Relaxed structures: amorphous Al40Ti38La22 oxide

A learned potential made each cell by melting and quenching, and DFT then relaxed it at 0 K.

A cell of the glass, with its volume free (Al14La8O61Ti14), relaxed in r2SCAN+rVV10:
97
Lattice="10.8319 0 0 0 10.8319 0 0 0 10.8319" pbc="T T T"
O 9.068 9.127 0.147
O 2.837 0.3 0.161
O 5.848 4.416 0.255
La 0.32 10.796 0.319
O 4.08 2.658 0.394
Ti 7.896 10.828 0.397
Ti 1.109 4.909 0.476
O 1.445 6.737 0.647
O 6.55 1.097 0.71
O 6.996 7.087 0.667
Al 2.487 2.05 0.835
La 4.927 10.161 1.095
Ti 4.033 4.415 1.153
O 4.008 6.41 1.237
Ti 8.183 8.155 1.522
O 2.215 3.893 1.595
O 10.527 4.671 1.555
O 9.273 0.512 1.692
O 1.209 9.244 1.709
O 7.209 9.662 1.818
O 1.666 1.337 2.259
O 9.762 7.452 2.271
Ti 0.775 7.711 2.286
La 6.25 2.508 2.621
O 8.542 2.809 2.711
O 4.535 4.011 2.826
Al 3.858 7.075 2.817
Al 9.913 3.87 2.951
O 4.491 8.697 3.001
O 4.826 0.619 3.138
O 7.392 7.503 3.333
Ti 9.269 1.189 3.399
O 2.21 6.888 3.363
O 10.726 2.538 3.909
Ti 1.488 1.093 4.005
O 4.825 6.309 4.066
O 2.454 10.365 4.096
Ti 4.245 10.184 4.244
O 7.798 0.679 4.306
O 9.604 4.853 4.342
O 0.368 8.272 4.268
O 10.623 0.144 4.353
Ti 6.081 7.544 4.521
La 9.236 7.035 4.714
O 6.273 3.503 4.915
O 6.009 9.354 4.991
O 2.463 2.299 5.145
La 3.902 4.311 5.108
Ti 1.696 7.335 5.215
Al 7.451 10.269 5.537
O 1.338 5.647 5.72
O 8.892 9.234 5.698
O 3.288 7.873 5.84
O 7.03 6.752 5.881
O 4.261 0.133 5.95
La 10.711 3.812 6.045
Ti 10.749 9.945 5.967
O 1.457 0.324 6.468
Ti 6.565 2.93 6.553
O 0.689 8.379 6.732
Ti 2.896 1.293 6.827
O 8.17 2.109 6.835
O 4.81 2.493 6.954
O 4.127 5.464 7.065
O 9.2 5.531 7.249
O 6.838 10.519 7.186
Al 5.102 10.205 7.316
Al 7.44 5.897 7.365
Al 3.786 7.138 7.393
O 9.916 10.715 7.389
O 6.624 4.384 7.728
O 4.936 8.485 7.757
O 2.317 2.74 7.987
Al 9.178 1.356 8.057
O 10.426 2.547 8.069
O 3.811 0.112 8.347
Al 0.989 8.058 8.478
La 8.522 9.08 8.598
O 7.148 7.097 8.668
O 2.502 7.182 8.658
La 4.415 3.888 8.871
Al 0.921 3.032 9.045
Al 9.823 5.685 8.951
O 10.301 7.372 8.974
O 1.296 9.583 9.298
O 0.399 4.706 9.434
Al 5.592 8.121 9.376
O 8.796 0.611 9.635
O 4.968 6.456 9.597
Al 2.953 10.06 9.599
O 8.474 5.191 9.951
O 6.515 9.536 9.975
O 2.917 4.981 10.288
Ti 6.821 5.752 10.321
O 3.911 8.662 10.288
Al 3.268 6.801 10.393
O 1.09 2.302 10.589

A cell of the glass, with its volume free (Al16La8O64Ti14), relaxed in r2SCAN+rVV10:
102
Lattice="10.6858 0 0 0 10.6858 0 0 0 10.6858" pbc="T T T"
O 7.044 0.515 0.256
Ti 5.688 5.967 0.332
O 1.656 1.184 0.368
Ti 8.519 6.959 0.668
Ti 0.048 2.272 0.825
O 4.235 1.651 0.923
O 4.173 7.475 0.875
Al 2.365 7.576 0.93
O 2.939 4.086 0.988
O 1.659 9.246 1.202
O 6.738 7.332 1.311
Ti 4.664 3.595 1.459
O 9.103 2.916 1.591
La 8.939 10.19 1.573
Ti 5.68 0.585 1.685
O 6.396 2.512 1.693
O 5.296 5.288 2.011
O 8.828 5.612 1.988
O 9.811 8.015 1.992
Al 5.386 8.421 1.975
O 4.381 9.996 2.046
O 10.669 0.693 2.272
O 0.93 2.812 2.609
O 1.978 7.097 2.635
La 2.313 0.401 2.655
Al 7.745 2.749 2.747
O 6.776 9.8 2.67
La 2 4.765 3.202
O 4.163 3.507 3.34
Ti 0.384 7.852 3.3
O 8.477 1.323 3.497
O 5.032 7.706 3.548
O 5.56 1.119 3.669
Ti 10.24 1.985 3.688
Ti 9.039 5.244 3.72
O 7.422 4.009 3.91
O 0.024 6.136 3.969
O 1.487 9.336 4.119
La 5.647 5.623 4.34
Al 4.536 2.289 4.529
O 9.827 3.606 4.5
Ti 6.509 10.408 4.555
O 2.998 1.458 4.708
O 8.058 6.433 4.717
O 10.083 8.577 4.895
O 3.218 5.732 4.976
O 0.398 1.025 5.06
La 3.399 8.203 5.116
O 5.196 9.812 5.59
Al 0.439 9.925 5.615
O 7.341 0.836 5.744
Al 8.789 7.703 5.702
O 5.293 3.092 5.884
O 7.589 8.996 5.892
O 1.895 3.598 5.95
Ti 1.854 1.829 6.166
O 5.318 7.148 6.301
La 7.81 3.06 6.409
O 1.959 10.164 6.638
Ti 2.531 5.336 6.685
O 2.092 7.073 6.874
Al 6.096 8.688 6.997
O 9.913 10.183 6.98
Al 8.157 10.562 6.999
O 3.502 1.502 7.193
O 9.38 6.891 7.165
O 4.164 4.937 7.449
O 6.895 4.943 7.5
Ti 4.528 3.015 7.697
Al 5.576 6.108 7.72
Al 3.332 10.481 7.7
O 0.596 2.015 7.829
O 4.416 9.065 7.867
O 8.585 1.341 8.023
O 6.926 9.94 8.117
O 6.938 7.357 8.157
O 9.175 4.123 8.31
O 1.372 4.923 8.279
O 5.965 2.403 8.42
Ti 8.281 6.04 8.426
Al 10.222 0.662 8.504
Al 0.169 3.629 8.521
La 0.592 7.547 8.655
O 3.184 3.203 9.245
O 4.822 6.541 9.316
O 0.359 9.971 9.301
O 3.154 0.209 9.405
Ti 4.304 8.286 9.622
O 9.554 6.543 9.817
O 2.517 8.496 9.765
Al 7.047 9.749 9.835
La 7.608 2.827 10.079
Al 2.125 4.592 10.095
Al 3.12 1.767 10.239
O 9.753 1.343 10.279
O 0.583 3.602 10.289
O 7.415 5.655 10.279
Al 1.744 10.12 10.329
O 5.443 4.158 10.528
O 8.344 8.78 10.505
O 5.526 9.251 10.51
O 1.747 6.247 10.609

A cell of the glass, with its volume free (Al14La8O61Ti14), relaxed in r2SCAN+rVV10:
97
Lattice="10.696 0 0 0 10.696 0 0 0 10.696" pbc="T T T"
O 3.652 5.251 0.178
O 4.324 10.119 0.199
Al 0.464 4.518 0.421
Al 3.132 6.926 0.593
Ti 6.433 7.148 0.574
O 9.262 0.956 0.792
La 7.742 3.412 0.832
O 9.891 7.839 0.774
O 4.692 7.597 1.213
O 0.619 3.027 1.349
O 1.489 10.502 1.256
Ti 0.332 1.276 1.389
Ti 4.219 3.623 1.363
O 6.721 5.594 1.434
O 3.617 1.957 1.452
O 7.031 8.521 1.574
O 1.926 7.542 1.71
Ti 5.368 9.597 1.705
O 6.345 0.376 1.892
O 0.102 5.442 2.145
Al 0.241 7.175 2.072
O 5.732 3.253 2.355
La 8.762 9.836 2.61
O 3.515 4.712 2.767
O 8.705 3.693 3.15
O 4.354 9.903 3.149
O 0.073 0.698 3.193
La 1.969 9.452 3.214
O 10.561 8.383 3.267
Al 10.2 4.571 3.576
La 5.914 5.203 3.718
La 5.143 1.371 3.784
O 0.834 3.556 4.144
Ti 2.531 4.246 4.214
O 7.847 1.012 4.251
Al 8.154 2.75 4.532
O 7.408 9.073 4.451
O 3.138 2.509 4.649
O 4.753 7.156 4.752
O 2.071 5.944 4.886
O 10.012 5.623 4.987
O 7.383 6.447 4.968
O 6.591 3.334 5.062
La 0.587 1.43 5.443
O 2.267 10.319 5.402
Ti 6.331 7.876 5.584
O 3.967 4.574 5.676
Ti 7.783 10.498 5.692
O 9.371 2.928 5.771
Al 0.708 6.461 5.907
Al 8.772 6.476 6.124
O 9.499 10.238 6.103
Ti 3.737 6.376 6.21
O 4.657 1.35 6.267
O 10.163 7.661 6.293
Al 3.621 2.813 6.443
O 6.085 9.609 6.379
O 2.251 7.605 6.571
Ti 2.449 9.397 6.906
O 7.215 1.029 6.98
O 2.017 2.442 7.101
Al 10.003 3.975 7.094
O 5.268 7.015 7.086
O 7.702 7.656 7.122
O 8.617 5.062 7.288
O 0.632 5.202 7.279
Ti 5.488 0.302 7.447
La 6.952 3.331 7.536
Al 9.904 9.032 7.456
O 0.93 9.777 7.733
O 4.578 3.351 7.879
O 3.938 9.749 7.986
O 10.33 2.5 8.111
O 3.214 5.629 8.137
Al 6.61 7.017 8.398
Al 1.39 2.252 8.806
Al 1.587 5.351 8.767
O 10.159 7.78 8.791
O 9.241 10.241 8.76
O 6.062 5.314 8.882
O 5.672 0.827 9.161
Ti 4.45 4.623 9.17
Ti 9.391 1.196 9.411
O 2.948 1.435 9.367
O 8 2.409 9.475
O 5.731 8.051 9.542
Al 4.269 8.952 9.539
O 1.492 3.817 9.641
O 7.772 6.87 9.855
O 2.872 7.99 9.869
O 0.517 1.106 9.951
Ti 9.568 6.668 10.068
La 0.876 9.253 10.133
O 0.929 6.114 10.248
Ti 4.328 1.305 10.359
O 5.111 3.172 10.436
O 9.466 4.78 10.561

A cell of the glass, with its volume free (Al15La9O64Ti14), relaxed in r2SCAN+rVV10:
102
Lattice="10.8214 0 0 0 10.8214 0 0 0 10.8214" pbc="T T T"
La 0.973 8.8 0.088
O 1.262 2.452 0.169
Ti 5.097 7.959 0.177
O 3.5 8.974 0.173
O 6.859 1.552 0.37
O 9.886 7.012 0.414
O 6.316 9.35 0.406
O 6.878 6.914 0.466
Ti 8.243 8.228 0.557
O 6.332 4.165 0.706
Al 3.469 10.671 0.685
Ti 7.851 3.027 0.769
Ti 0.382 1.273 1.31
O 9.674 2.191 1.298
Ti 2.016 3.914 1.412
O 0.169 4.842 1.479
O 4.44 6.814 1.569
O 1.945 10.583 1.606
O 4.529 0.584 1.83
O 3.533 2.95 1.772
O 1.478 7.329 1.943
O 8.724 9.299 1.92
Ti 10.466 6.441 2.349
La 6.712 10.734 2.323
O 8.262 3.816 2.48
O 0.991 2.706 2.647
La 6.485 5.654 2.576
O 8.616 6.776 2.601
Ti 3.032 6.887 2.828
Ti 10.204 3.618 2.865
O 2.643 5.049 2.871
Al 4.204 1.968 3.108
O 0.245 0.276 3.225
O 6.003 2.157 3.233
O 8.44 1.078 3.302
O 6.647 8.352 3.406
O 3.539 8.862 3.446
Ti 2.112 10.346 3.531
O 10.543 7.923 3.71
O 10.358 5.24 3.815
Ti 8.617 8.27 3.833
O 3.067 0.836 4.015
Ti 7.581 2.586 4.028
O 4.955 6.535 4.22
O 3.979 3.238 4.434
Ti 9.967 0.829 4.534
O 9.683 2.779 4.519
Ti 5.102 8.595 4.466
O 2.289 6.68 4.63
O 7.173 4.261 4.771
Ti 2.789 4.504 4.8
O 5.806 10.243 4.832
Al 0.962 7.764 4.957
O 8.84 10.053 4.954
O 1.446 9.482 5.162
O 8.391 7.411 5.37
O 7.328 1.612 5.672
O 1.501 3.643 5.671
Al 7.277 10.684 5.715
O 0.41 1.018 5.947
La 9.003 5.174 5.997
Al 5.158 6.271 5.961
O 3.955 4.991 6.309
O 4.814 7.978 6.298
O 0.344 7.226 6.499
La 5.914 3.25 6.699
Al 1.433 10.354 6.776
Al 1.446 2.311 6.897
O 6.514 5.715 6.872
O 2.563 0.878 7.225
O 7.452 9.955 7.253
O 8.265 3.691 7.545
La 9.184 8.518 7.472
O 2.39 8.965 7.616
Al 1.549 7.42 7.765
Al 4.125 8.321 7.951
O 0.079 10.145 7.97
O 2.411 3.479 8.104
Al 3.451 4.907 8.057
O 3.037 6.6 8.091
O 5.275 1.679 8.347
O 4.756 9.907 8.334
Al 3.882 0.569 8.371
O 0.303 2.21 8.408
O 8.938 6.408 8.474
Al 9.355 3.121 8.8
O 4.939 4.385 8.792
Al 10.422 0.64 9.022
O 8.855 1.39 9.066
O 10.717 4.49 9.206
O 0.601 7.301 9.199
La 6.879 5.587 9.26
O 5.155 7.468 9.261
La 6.872 10.802 9.281
Al 1.312 3.468 9.513
Al 10.208 6.111 9.665
O 8.639 9.043 9.821
O 3.379 0.791 10.05
O 8.504 3.914 10.18
La 4.664 2.821 10.548
O 2.504 4.482 10.546
O 0.047 0.123 10.653

A cell of the glass, with its volume free (Al14La8O61Ti14), relaxed in r2SCAN+rVV10:
97
Lattice="10.4065 0 0 0 10.4065 0 0 0 10.4065" pbc="T T T"
Al 3.194 8.307 0.058
Ti 7.749 2.655 0.159
Ti 5.882 6.134 0.258
Ti 0.415 9.628 0.269
O 3.922 10.01 0.335
O 10.311 7.769 0.485
O 2.734 3.721 0.633
O 7.522 8.878 0.6
O 1.247 0.9 0.842
Ti 4.331 3.255 0.962
O 4.594 7.263 0.996
O 9.275 2.966 1.198
O 7.546 6.483 1.386
La 5.961 0.039 1.515
Ti 8.726 5.036 1.457
O 2.099 8.754 1.501
Al 2.794 0.346 1.553
O 6.581 2.318 1.707
O 5.074 4.898 1.741
Al 1.133 7.007 1.685
O 3.982 1.683 1.901
O 9.609 9.686 1.975
Ti 8.374 8.268 2.134
O 10.039 5.967 2.212
O 2.199 5.685 2.423
Al 3.93 6.185 2.399
La 0.103 1.326 2.995
O 7.919 4.293 3.007
O 6.949 8.898 3.018
O 2.315 0.123 3.279
Al 7.193 2.697 3.314
O 2.005 2.97 3.343
O 0.819 7.731 3.36
O 3.663 7.698 3.35
Al 2.236 8.776 3.538
O 5.253 0.166 3.939
O 8.208 1.382 3.856
O 8.399 7.079 3.949
Ti 2.063 4.604 3.998
O 4.075 5.342 4.112
Al 10.144 6.574 4.112
O 0.132 4.84 4.399
La 6.51 5.508 4.534
La 3.764 1.719 4.583
O 5.996 3.015 4.601
Al 6.122 9.259 4.608
O 10.186 10.03 4.81
Ti 3.602 7.029 5.206
O 5.477 7.705 5.174
O 10.152 2.204 5.308
O 2.551 8.527 5.351
Ti 8.866 0.566 5.471
O 2.101 5.908 5.508
O 7.678 9.414 5.487
Al 9.722 3.858 5.605
Al 8.347 7.796 5.618
O 9.985 7.247 5.814
O 2.099 3.365 5.898
O 8.022 4.073 5.87
O 2.292 0.59 6.268
Al 6.51 2.856 6.332
O 7.266 6.848 6.623
Ti 1.171 1.881 6.716
O 7.504 1.476 6.799
O 4.742 2.254 6.944
Al 1.657 4.952 6.93
La 0.853 8.816 6.935
O 4.268 6.496 6.979
O 5.118 9.437 6.965
O 9.903 0.563 7.207
O 0.035 4.246 7.198
Ti 5.588 7.796 7.405
O 6.161 4.19 7.492
O 1.539 6.53 7.977
La 8.278 5.198 8.147
O 7.46 9.469 8.126
Ti 4.561 3.656 8.239
O 2.872 4.492 8.166
La 3.79 0.343 8.36
Ti 8.322 0.85 8.384
O 1.803 1.885 8.413
O 9.506 7.427 8.489
Al 3.284 6.275 8.692
O 4.044 7.958 8.893
O 8.863 2.588 8.987
O 6.734 7.069 9.174
Ti 8.18 8.437 9.331
O 1.708 9.226 9.339
O 4.735 5.3 9.479
Al 0.483 6.718 9.474
O 9.459 10.068 9.581
O 4.728 2.5 9.651
O 7.105 1.045 9.87
La 0.78 3.188 9.989
O 9.975 5.239 10.034
O 7.262 4.428 10.356
O 2.154 6.691 10.358

A cell of the glass, with its volume free (Al16La8O64Ti14), relaxed in r2SCAN+rVV10:
102
Lattice="10.8037 0 0 0 10.8037 0 0 0 10.8037" pbc="T T T"
La 1.255 1.943 0.034
O 10.638 7.719 0.051
O 4.693 4.931 0.219
O 7.281 7.038 0.413
O 5.041 9.685 0.492
O 0.912 10.374 0.53
O 9.991 2.875 0.565
O 8.88 10.005 0.711
La 6.945 0.723 0.845
O 2.844 3.453 0.82
O 3.182 0.726 1.016
O 0.885 5.571 1.325
O 4.718 7.399 1.703
Ti 4.525 3.891 1.759
O 8.433 5.129 1.849
O 5.106 2.217 1.872
Al 9.211 3.493 1.988
La 8.559 8.242 2
Al 4.778 9.123 2.173
Al 1.474 10.109 2.199
O 7.991 2.292 2.464
O 2.955 9.179 2.525
O 6.548 9.66 2.544
Al 3.36 1.64 2.634
O 0.04 9.014 2.721
O 1.573 1.003 2.968
O 5.64 4.968 3.051
Al 5.092 6.694 3.216
O 3.27 3.433 3.287
O 10.268 3.885 3.377
Ti 7.801 5.595 3.538
La 1.507 5.21 3.601
O 6.784 7.168 3.574
O 3.97 0.614 3.987
O 4.853 8.619 3.99
Al 7.389 2.545 4.067
O 3.614 6.457 4.172
O 9.102 6.579 4.348
Al 6.579 9.01 4.331
Ti 3.006 8.446 4.424
O 8.463 9.071 4.452
O 7.933 4.143 4.603
Ti 0.079 8.878 4.552
O 1.673 9.813 4.558
Al 1.11 0.786 4.75
O 5.823 2.423 4.702
O 1.34 7.416 4.748
O 10.327 10.765 4.855
Ti 9.844 3.436 5.148
O 6.597 10.708 5.077
O 8.63 1.889 5.15
O 0.555 2.444 5.225
Ti 8.543 0.038 5.431
Ti 4.972 0.958 5.388
La 4.573 4.336 5.351
Al 8.527 7.65 5.747
O 6.721 8.106 6.039
O 2.416 4.805 6.139
O 3.462 8.85 6.216
O 10.033 8.458 6.285
O 1.846 0.63 6.413
O 3.922 2.273 6.443
O 10.401 4.602 6.416
O 6.336 5.192 6.582
O 8.541 0.007 7.149
O 4.76 0.05 7.145
O 8.444 6.625 7.236
La 1.59 2.961 7.371
La 2.445 6.772 7.35
Al 6.623 6.762 7.479
Ti 5.242 8.957 7.512
Ti 2.671 10.287 7.509
O 4.771 7.045 7.623
O 6.223 2.647 7.822
Al 6.933 4.207 7.895
Al 9.652 5.467 7.881
Al 10.603 8.41 7.942
O 1.445 9.011 7.867
O 8.659 3.881 8.075
Ti 4.638 2.033 8.247
O 0.149 6.693 8.242
Al 9.353 0.436 8.603
O 6.543 8.43 8.573
O 10.507 1.783 8.789
O 3.725 3.519 8.79
O 2.743 0.841 8.921
O 3.926 9.265 8.924
O 6.737 5.61 9.041
O 9.986 9.658 9.032
O 1.268 4.177 9.545
O 8.21 1.246 9.671
Ti 9.007 2.906 9.727
O 5.222 1.096 9.85
O 9.536 5.354 9.875
O 2.578 6.285 9.867
Al 3.053 4.508 10.163
La 4.983 7.247 10.269
Ti 3.927 10.759 10.312
Ti 0.645 6.071 10.47
O 7.546 3.578 10.639
Ti 7.837 5.464 10.616
Al 10.374 9.444 10.749
